Relaxed structures from a DFT study of the reaction Si2H6(g) → SiH3* + SiH3* (dissociative adsorption) at the two atoms of one dimer (bare Si and bare Si) on otherwise H-covered Si(001)-2×1, with one Sn atom in the nearest like top site that isn't bonded to the site

They can include metastable forms and reference structures, such as a clean host or a free molecule. Learned potentials proposed many of the starting structures, and made any amorphous part.

A slab (H52Si113Sn), relaxed in r2SCAN+rVV10 with the first 64 atoms held:
166
Lattice="15.3748 0 0 0 15.3748 0 0 0 27.5" pbc="T T F"
H 1.922 0.789 6
H 5.766 0.789 6
H 9.609 0.789 6
H 13.453 0.789 6
H 1.922 3.055 6
H 5.766 3.055 6
H 9.609 3.055 6
H 13.453 3.055 6
H 1.922 4.633 6
H 5.766 4.633 6
H 9.609 4.633 6
H 13.453 4.633 6
H 1.922 6.899 6
H 5.766 6.899 6
H 9.609 6.899 6
H 13.453 6.899 6
H 1.922 8.476 6
H 5.766 8.476 6
H 9.609 8.476 6
H 13.453 8.476 6
H 1.922 10.742 6
H 5.766 10.742 6
H 9.609 10.742 6
H 13.453 10.742 6
H 1.922 12.32 6
H 5.766 12.32 6
H 9.609 12.32 6
H 13.453 12.32 6
H 1.922 14.586 6
H 5.766 14.586 6
H 9.609 14.586 6
H 13.453 14.586 6
Si 1.922 1.922 6.968
Si 5.766 1.922 6.968
Si 9.609 1.922 6.968
Si 13.453 1.922 6.968
Si 1.922 5.766 6.968
Si 5.766 5.766 6.968
Si 9.609 5.766 6.968
Si 13.453 5.766 6.968
Si 1.922 9.609 6.968
Si 5.766 9.609 6.968
Si 9.609 9.609 6.968
Si 13.453 9.609 6.968
Si 1.922 13.453 6.968
Si 5.766 13.453 6.968
Si 9.609 13.453 6.968
Si 13.453 13.453 6.968
Si 0 1.922 8.327
Si 3.844 1.922 8.327
Si 7.687 1.922 8.327
Si 11.531 1.922 8.327
Si 0 5.766 8.327
Si 3.844 5.766 8.327
Si 7.687 5.766 8.327
Si 11.531 5.766 8.327
Si 0 9.609 8.327
Si 3.844 9.609 8.327
Si 7.687 9.609 8.327
Si 11.531 9.609 8.327
Si 0 13.453 8.327
Si 3.844 13.453 8.327
Si 7.687 13.453 8.327
Si 11.531 13.453 8.327
Si 7.66 0.002 9.687
Si 11.563 0 9.684
Si 15.344 -0.001 9.681
Si 3.878 3.844 9.688
Si 7.653 3.843 9.686
Si 11.556 3.843 9.691
Si 15.339 3.844 9.684
Si 3.874 7.689 9.68
Si 7.66 7.686 9.687
Si 11.562 7.686 9.685
Si 15.344 7.688 9.681
Si 3.875 11.531 9.682
Si 7.654 11.532 9.681
Si 11.57 11.532 9.678
Si 15.344 11.531 9.683
Si 3.874 15.372 9.68
Si 9.615 11.535 10.944
Si 1.922 -0.001 10.957
Si 9.614 0.009 10.968
Si 1.919 3.844 10.958
Si 9.599 3.842 10.973
Si 1.922 7.688 10.959
Si 9.613 7.677 10.971
Si 1.923 11.53 10.959
Si 5.768 3.844 11.134
Si 13.449 3.843 11.128
Si 5.761 7.694 11.117
Si 13.456 7.691 11.119
Si 5.763 11.531 11.121
Si 13.455 11.531 11.124
Si 5.761 15.368 11.116
Si 13.456 15.37 11.119
Si 1.919 1.921 12.273
Si 9.605 1.927 12.301
Si 1.917 5.766 12.274
Si 9.598 5.756 12.302
Si 1.925 9.609 12.276
Si 9.618 9.618 12.261
Si 9.614 13.45 12.267
Si 1.923 13.452 12.274
Si 5.752 1.907 12.52
Si 13.456 1.912 12.521
Si 5.752 5.781 12.522
Si 13.455 5.775 12.521
Si 5.765 9.613 12.523
Si 13.456 9.61 12.525
Si 5.764 13.449 12.524
Si 13.456 13.452 12.525
Si 7.806 9.638 13.744
Si 7.768 1.834 13.762
Si 0.108 1.919 13.766
Si 3.729 1.919 13.767
Si 11.439 1.916 13.777
Si 0.105 5.767 13.768
Si 3.728 5.767 13.767
Si 11.432 5.769 13.77
Si 7.766 5.854 13.771
Si 0.11 9.61 13.768
Si 3.737 9.61 13.771
Si 11.424 9.612 13.76
Si 7.799 13.427 13.755
Si 11.424 13.449 13.762
Si 0.11 13.452 13.767
Si 3.735 13.452 13.768
Si 0.714 3.843 14.984
Si 3.124 3.843 14.985
Si 11.003 3.844 15.048
Si 0.718 7.688 14.985
Si 3.122 7.688 14.986
Si 8.403 7.75 14.989
Si 10.815 7.695 14.991
Si 0.718 11.531 14.988
Si 3.127 11.531 14.989
Si 8.411 11.53 14.983
Si 10.818 11.531 14.987
Si 8.405 15.32 14.984
Si 0.716 15.373 14.987
Si 3.124 15.373 14.988
Si 10.814 15.364 14.988
Sn 8.383 3.839 15.241
H 3.66 0.001 16.381
H 0.181 3.842 16.379
H 3.66 3.844 16.379
H 11.693 3.845 16.372
H 0.197 7.69 16.384
H 3.642 7.683 16.384
H 0.181 11.53 16.381
H 3.662 11.532 16.383
H 7.863 11.527 16.372
H 11.357 11.539 16.379
H 7.865 15.329 16.376
H 0.179 15.373 16.38
H 11.345 15.354 16.384
H 7.748 3.806 16.833
H 6.092 8.125 17.118
H 13.118 7.447 17.151
Si 11.648 7.668 17.174
Si 7.547 7.821 17.162
H 7.743 6.521 17.854
H 11.014 6.568 17.948
H 8.231 8.883 17.946
H 11.368 8.954 17.863

A slab (H52Si113Sn), relaxed in r2SCAN+rVV10 with the first 64 atoms held:
166
Lattice="15.3748 0 0 0 15.3748 0 0 0 27.5" pbc="T T F"
H 1.922 0.789 6
H 5.766 0.789 6
H 9.609 0.789 6
H 13.453 0.789 6
H 1.922 3.055 6
H 5.766 3.055 6
H 9.609 3.055 6
H 13.453 3.055 6
H 1.922 4.633 6
H 5.766 4.633 6
H 9.609 4.633 6
H 13.453 4.633 6
H 1.922 6.899 6
H 5.766 6.899 6
H 9.609 6.899 6
H 13.453 6.899 6
H 1.922 8.476 6
H 5.766 8.476 6
H 9.609 8.476 6
H 13.453 8.476 6
H 1.922 10.742 6
H 5.766 10.742 6
H 9.609 10.742 6
H 13.453 10.742 6
H 1.922 12.32 6
H 5.766 12.32 6
H 9.609 12.32 6
H 13.453 12.32 6
H 1.922 14.586 6
H 5.766 14.586 6
H 9.609 14.586 6
H 13.453 14.586 6
Si 1.922 1.922 6.968
Si 5.766 1.922 6.968
Si 9.609 1.922 6.968
Si 13.453 1.922 6.968
Si 1.922 5.766 6.968
Si 5.766 5.766 6.968
Si 9.609 5.766 6.968
Si 13.453 5.766 6.968
Si 1.922 9.609 6.968
Si 5.766 9.609 6.968
Si 9.609 9.609 6.968
Si 13.453 9.609 6.968
Si 1.922 13.453 6.968
Si 5.766 13.453 6.968
Si 9.609 13.453 6.968
Si 13.453 13.453 6.968
Si 0 1.922 8.327
Si 3.844 1.922 8.327
Si 7.687 1.922 8.327
Si 11.531 1.922 8.327
Si 0 5.766 8.327
Si 3.844 5.766 8.327
Si 7.687 5.766 8.327
Si 11.531 5.766 8.327
Si 0 9.609 8.327
Si 3.844 9.609 8.327
Si 7.687 9.609 8.327
Si 11.531 9.609 8.327
Si 0 13.453 8.327
Si 3.844 13.453 8.327
Si 7.687 13.453 8.327
Si 11.531 13.453 8.327
Si 7.659 0.001 9.687
Si 11.563 0 9.684
Si 15.344 -0.001 9.681
Si 3.878 3.844 9.688
Si 7.653 3.843 9.686
Si 11.556 3.843 9.691
Si 15.339 3.844 9.685
Si 3.874 7.689 9.681
Si 7.66 7.686 9.688
Si 11.562 7.687 9.685
Si 15.344 7.689 9.682
Si 3.875 11.531 9.682
Si 7.654 11.531 9.682
Si 11.569 11.532 9.679
Si 15.344 11.531 9.683
Si 3.874 15.373 9.68
Si 9.615 11.534 10.946
Si 1.922 -0.001 10.958
Si 9.614 0.009 10.969
Si 1.92 3.844 10.958
Si 9.6 3.841 10.972
Si 1.922 7.688 10.959
Si 9.613 7.678 10.971
Si 1.923 11.531 10.958
Si 5.769 3.844 11.134
Si 13.45 3.843 11.128
Si 5.761 7.694 11.118
Si 13.456 7.692 11.119
Si 5.763 11.531 11.121
Si 13.455 11.531 11.124
Si 5.761 15.368 11.117
Si 13.456 15.37 11.119
Si 1.919 1.921 12.273
Si 9.605 1.927 12.301
Si 1.918 5.766 12.274
Si 9.6 5.755 12.301
Si 1.923 9.61 12.276
Si 9.616 9.617 12.264
Si 9.614 13.45 12.267
Si 1.923 13.452 12.274
Si 5.752 1.907 12.52
Si 13.456 1.912 12.521
Si 5.752 5.78 12.522
Si 13.454 5.775 12.52
Si 5.764 9.613 12.524
Si 13.456 9.61 12.524
Si 5.764 13.449 12.524
Si 13.456 13.452 12.524
Si 7.804 9.637 13.748
Si 7.768 1.834 13.763
Si 0.108 1.92 13.766
Si 3.729 1.919 13.767
Si 11.438 1.917 13.777
Si 0.105 5.767 13.768
Si 3.729 5.768 13.768
Si 11.433 5.769 13.771
Si 7.768 5.853 13.769
Si 0.109 9.61 13.767
Si 3.737 9.61 13.77
Si 11.423 9.614 13.761
Si 7.799 13.426 13.754
Si 11.425 13.45 13.762
Si 0.11 13.452 13.767
Si 3.735 13.452 13.768
Si 0.716 -0.001 14.987
Si 0.714 3.844 14.985
Si 3.125 3.844 14.985
Si 11.003 3.844 15.049
Si 0.717 7.689 14.985
Si 3.121 7.689 14.986
Si 8.404 7.746 14.99
Si 10.816 7.697 14.991
Si 0.718 11.531 14.988
Si 3.126 11.531 14.989
Si 8.41 11.531 14.985
Si 10.818 11.532 14.988
Si 8.405 15.32 14.984
Si 3.124 15.373 14.988
Si 10.814 15.365 14.988
Sn 8.384 3.84 15.241
H 3.66 0 16.382
H 0.181 3.843 16.379
H 3.66 3.844 16.38
H 11.694 3.842 16.372
H 0.197 7.69 16.383
H 3.639 7.686 16.386
H 0.181 11.531 16.381
H 3.661 11.532 16.383
H 7.862 11.535 16.373
H 11.357 11.537 16.38
H 7.864 15.328 16.376
H 0.179 15.373 16.381
H 11.345 15.355 16.384
H 7.746 3.814 16.833
H 6.077 7.786 17.144
H 13.117 7.559 17.174
Si 11.634 7.661 17.18
Si 7.564 7.771 17.17
H 11.079 6.486 17.902
H 8.015 6.568 17.917
H 11.24 8.894 17.91
H 8.044 8.981 17.886
